Relaxed structures: Fm-3m Li2O(111) on P63/mmc LiNbO2(0001)

3 cells of Li2O(111) on 4 of LiNbO2(0001), with [11-2] along [11-20]; the film is strained by +3.6% and +3.6% in the plane and −1.5% along its normal. The learned potential PET-MAD placed the film on the substrate, for up to three pairs of terminations. DFT then relaxed up to 6 Å on each side of the interface, with the rest of the substrate held and the rest of the film rigid, and the same atoms of each slab alone.

The interface (58 Li, 16 Nb and 53 O atoms), relaxed in r2SCAN+rVV10:
127
Lattice="-5.7923 0 0 2.8962 -5.0163 0 0 0 51.2" pbc="T T F"
Li -2.852 -4.994 6.622
Li -4.3 -2.486 6.622
O -1.467 -4.193 7.53
O 1.478 -4.165 7.456
O -2.915 -1.685 7.53
O 0.03 -1.656 7.456
Nb -0.01 -3.351 8.781
Nb -2.883 -3.339 8.843
Nb -4.331 -0.831 8.843
Nb -1.458 -0.843 8.781
O 1.436 -4.187 10.119
O -0.012 -1.679 10.119
O -1.431 -4.172 10.154
O -2.88 -1.664 10.154
Li 0.013 -5.011 11.387
Li -1.435 -2.503 11.387
Li 1.448 -2.514 11.394
Li 0 -0.006 11.394
O -2.896 -3.344 12.657
O 0 -3.344 12.657
O -4.344 -0.836 12.657
O -1.448 -0.836 12.657
Nb -1.448 -4.18 13.981
Nb 1.448 -4.18 13.981
Nb -2.896 -1.672 13.981
Nb 0 -1.672 13.981
O -2.896 -3.344 15.305
O 0 -3.344 15.305
O -4.344 -0.836 15.305
O -1.448 -0.836 15.305
Li -1.448 -2.508 16.573
Li 1.448 -2.508 16.573
Li -2.896 0 16.573
Li 0 0 16.573
O -1.448 -4.18 17.841
O 1.448 -4.18 17.841
O -2.896 -1.672 17.841
O 0 -1.672 17.841
Nb -2.896 -3.344 19.164
Nb 0 -3.344 19.164
Nb -4.344 -0.836 19.164
Nb -1.448 -0.836 19.164
O -1.448 -4.18 20.488
O 1.448 -4.18 20.488
O -2.896 -1.672 20.488
O 0 -1.672 20.488
Li -0.003 -5.012 21.759
Li -1.447 -2.51 21.759
Li 1.441 -2.511 21.759
Li -0.003 0 21.761
O -2.903 -3.351 23.025
O -0.006 -3.344 23.038
O -4.355 -0.832 23.025
O -1.447 -0.834 23.025
Nb -2.902 -1.672 24.329
Nb -1.458 -4.181 24.359
Nb 1.444 -4.184 24.359
Nb -0.004 -1.669 24.359
O -2.931 -3.324 25.66
O -0.007 -3.345 25.715
O -1.458 -0.871 25.661
O -4.318 -0.823 25.661
Li -1.594 -2.679 26.837
Li -4.434 -2.306 26.838
Li -2.693 -0.034 26.834
Li -0.018 -0.002 27.671
O 0.986 -4.881 28.516
O -1.849 -3.447 28.516
O 0.808 -1.71 28.515
Li -0.018 -3.347 28.552
Li -3.675 -3.248 29.1
Li -1.172 -1.547 29.1
Li -3.898 -0.229 29.098
Li 0.966 -4.942 30.449
Li -1.893 -3.403 30.449
Li 0.87 -1.696 30.449
O 1.919 -3.332 31.081
O -1.002 -1.675 31.081
O -3.872 -0.017 31.081
Li -2.916 -1.675 31.704
Li -0.02 -0.003 31.73
Li -0.02 -3.347 31.756
Li 1.911 -3.347 33.026
Li -0.985 -1.675 33.026
Li -3.881 -0.003 33.026
O -0.02 -3.347 33.675
O -2.916 -1.675 33.675
O -0.02 -0.003 33.675
Li -1.951 -3.347 34.324
Li 0.945 -1.675 34.324
Li -1.951 -0.003 34.324
Li -0.02 -3.347 35.622
Li -2.916 -1.675 35.622
Li -0.02 -0.003 35.622
O -1.951 -3.347 36.271
O 0.945 -1.675 36.271
O -1.951 -0.003 36.271
Li 1.911 -3.347 36.92
Li -0.985 -1.675 36.92
Li -3.881 -0.003 36.92
Li -1.951 -3.347 38.217
Li 0.945 -1.675 38.217
Li -1.951 -0.003 38.217
O 1.911 -3.347 38.866
O -0.985 -1.675 38.866
O -3.881 -0.003 38.866
Li -0.02 -3.347 39.515
Li -2.916 -1.675 39.515
Li -0.02 -0.003 39.515
Li 1.912 -3.349 40.801
Li -0.985 -1.677 40.801
Li -3.881 -0.005 40.801
O -0.015 -3.347 41.441
O -2.911 -1.675 41.441
O -0.015 -0.003 41.441
Li -1.951 -3.351 42.082
Li 0.945 -1.679 42.082
Li -1.951 -0.007 42.082
Li -0.017 -3.348 43.373
Li -2.913 -1.676 43.373
Li -0.017 -0.004 43.373
O -1.951 -3.351 44.02
O 0.946 -1.679 44.02
O -1.951 -0.007 44.02
Li 1.911 -3.352 44.621
Li -0.986 -1.68 44.621
Li -3.882 -0.007 44.621

The strained slab of Fm-3m Li2O(111) alone (42 Li and 21 O atoms), relaxed in r2SCAN+rVV10:
63
Lattice="-5.7923 0 0 2.8962 -5.0163 0 0 0 30.24" pbc="T T F"
Li -0.028 -3.349 6.749
Li -2.924 -1.677 6.749
Li -0.028 -0.004 6.749
O -1.958 -3.349 7.345
O 0.938 -1.677 7.345
O -1.958 -0.005 7.345
Li 1.903 -3.349 7.997
Li -0.993 -1.677 7.997
Li -3.889 -0.004 7.997
Li -1.959 -3.349 9.295
Li 0.937 -1.677 9.295
Li -1.959 -0.005 9.295
O 1.903 -3.349 9.939
O -0.993 -1.677 9.939
O -3.889 -0.005 9.939
Li -0.028 -3.349 10.583
Li -2.924 -1.677 10.583
Li -0.028 -0.005 10.583
Li 1.903 -3.349 11.876
Li -0.993 -1.677 11.876
Li -3.889 -0.005 11.876
O -0.028 -3.349 12.525
O -2.924 -1.677 12.525
O -0.028 -0.005 12.525
Li -1.958 -3.349 13.174
Li 0.938 -1.677 13.174
Li -1.958 -0.005 13.174
Li -0.028 -3.349 14.471
Li -2.924 -1.677 14.471
Li -0.028 -0.005 14.471
O -1.958 -3.349 15.12
O 0.938 -1.677 15.12
O -1.958 -0.005 15.12
Li 1.903 -3.349 15.769
Li -0.993 -1.677 15.769
Li -3.889 -0.005 15.769
Li -1.958 -3.349 17.067
Li 0.938 -1.677 17.067
Li -1.958 -0.005 17.067
O 1.903 -3.349 17.716
O -0.993 -1.677 17.716
O -3.889 -0.005 17.716
Li -0.028 -3.349 18.364
Li -2.924 -1.677 18.364
Li -0.028 -0.005 18.364
Li 1.904 -3.351 19.651
Li -0.992 -1.679 19.651
Li -3.889 -0.007 19.651
O -0.023 -3.349 20.29
O -2.919 -1.677 20.29
O -0.023 -0.005 20.29
Li -1.959 -3.353 20.931
Li 0.937 -1.681 20.931
Li -1.959 -0.009 20.931
Li -0.025 -3.35 22.223
Li -2.921 -1.678 22.223
Li -0.025 -0.006 22.223
O -1.959 -3.353 22.869
O 0.938 -1.681 22.869
O -1.958 -0.009 22.869
Li 1.903 -3.354 23.47
Li -0.993 -1.681 23.47
Li -3.889 -0.009 23.47
